Relaxed structures: Pn-3m Cu2O(111) on P63/mmc K3Sb(0001)

1 cell of Cu2O(111) on 1 of K3Sb(0001), with [01-1] along [11-20]; the film is strained by +0.6% and +0.6% in the plane and −1.0% along its normal. The learned potential PET-MAD placed the film on the substrate, for up to three pairs of terminations. DFT then relaxed up to 6 Å on each side of the interface, with the rest of the substrate held and the rest of the film rigid, and the same atoms of each slab alone.

The interface (36 Cu, 15 K, 18 O and 5 Sb atoms), relaxed in r2SCAN+rVV10:
74
Lattice="6.0301 0 0 -3.015 5.2222 0 0 0 60.48" pbc="T T F"
K 0.003 3.482 7.182
Sb 3.023 1.746 8.914
K -3.011 5.22 8.968
K -0.009 3.477 10.751
K 3.015 1.741 12.525
K 0 0 14.31
Sb 0 3.482 14.31
K 3.015 1.741 16.096
K 0 3.482 17.871
K 0 0 19.657
Sb 3.015 1.741 19.657
K 0 3.482 21.442
K 3.015 1.741 23.218
K 0 0 25.003
Sb 0 3.482 25.003
K 3.015 1.741 26.789
K 0.005 3.484 28.41
Sb 3.014 1.769 30.341
K -0.005 0.028 30.584
K -0.007 3.511 31.451
O 0.11 0.019 33.039
Cu 3.017 1.775 32.979
Cu 0.139 1.665 33.79
Cu -1.484 4.433 33.817
Cu 1.702 4.402 33.772
O 0.107 3.501 34.036
O 3.117 1.766 35.001
Cu 1.658 0.92 35.82
Cu 4.584 0.917 35.796
Cu 3.117 3.456 35.811
Cu 0.106 3.51 35.867
O 0.101 0.026 36.411
O 0.102 3.514 37.689
Cu 0.103 0.033 38.233
Cu 3.12 0.033 38.231
Cu -1.406 2.643 38.233
Cu 1.611 2.645 38.233
O 3.117 1.773 38.821
O 0.102 0.032 40.068
Cu 0.105 1.774 40.654
Cu 3.118 1.773 40.656
Cu -1.405 4.385 40.656
Cu 1.609 4.384 40.656
O 0.102 3.514 41.244
O 3.117 1.773 42.491
Cu 1.61 0.902 43.079
Cu 4.626 0.904 43.079
Cu 0.103 3.514 43.079
Cu 3.12 3.514 43.077
O 0.102 0.032 43.667
O 0.102 3.514 44.914
Cu 0.103 0.033 45.502
Cu 3.12 0.033 45.5
Cu -1.406 2.643 45.502
Cu 1.611 2.645 45.502
O 3.117 1.773 46.09
O 0.102 0.032 47.337
Cu 0.105 1.774 47.923
Cu 3.118 1.773 47.925
Cu -1.405 4.385 47.925
Cu 1.609 4.384 47.925
O 0.102 3.514 48.513
O 3.114 1.77 49.736
Cu 1.604 0.893 50.287
Cu 4.626 0.895 50.285
Cu 3.117 3.515 50.289
Cu 0.108 3.518 50.356
O 0.098 0.029 50.85
O 0.103 3.508 52.2
Cu 0.117 0.035 52.725
Cu 3.115 0.079 52.667
Cu -1.452 2.612 52.665
Cu 1.656 2.612 52.669
O 3.118 1.767 53.313

The strained slab of Pn-3m Cu2O(111) alone (36 Cu and 18 O atoms), relaxed in r2SCAN+rVV10:
54
Lattice="6.0301 0 0 -3.015 5.2222 0 0 0 33.6" pbc="T T F"
O 3.057 4.76 6.559
Cu 0.157 1.223 7.207
Cu -1.493 3.928 7.161
Cu 1.538 4.036 7.227
Cu 2.805 0.667 7.474
O 0.045 3.026 7.648
O 3.136 1.78 8.967
Cu 0.078 3.314 9.491
Cu 4.609 0.888 9.595
Cu 3.121 3.498 9.575
Cu 1.637 0.955 9.685
O 0.109 0.024 10.129
O 0.105 3.523 11.331
Cu 0.107 0.038 11.945
Cu 3.123 0.038 11.943
Cu -1.402 2.648 11.945
Cu 1.614 2.65 11.945
O 3.121 1.778 12.533
O 0.106 0.037 13.78
Cu 0.108 1.779 14.366
Cu 3.122 1.778 14.368
Cu -1.401 4.391 14.368
Cu 1.613 4.389 14.368
O 0.106 3.519 14.956
O 3.121 1.778 16.203
Cu 1.613 0.907 16.791
Cu 4.63 0.909 16.791
Cu 0.107 3.519 16.791
Cu 3.123 3.519 16.79
O 0.106 0.037 17.379
O 0.106 3.519 18.626
Cu 0.107 0.038 19.214
Cu 3.123 0.038 19.213
Cu -1.402 2.648 19.215
Cu 1.614 2.65 19.214
O 3.121 1.778 19.802
O 0.106 0.037 21.049
Cu 0.108 1.779 21.636
Cu 3.122 1.778 21.637
Cu -1.401 4.391 21.637
Cu 1.613 4.389 21.638
O 0.106 3.519 22.225
O 3.118 1.775 23.448
Cu 1.608 0.898 23.999
Cu 4.63 0.9 23.997
Cu 3.121 3.52 24.001
Cu 0.111 3.523 24.068
O 0.102 0.034 24.562
O 0.107 3.513 25.912
Cu 0.121 0.041 26.437
Cu 3.119 0.084 26.379
Cu -1.448 2.617 26.377
Cu 1.66 2.618 26.381
O 3.122 1.772 27.025
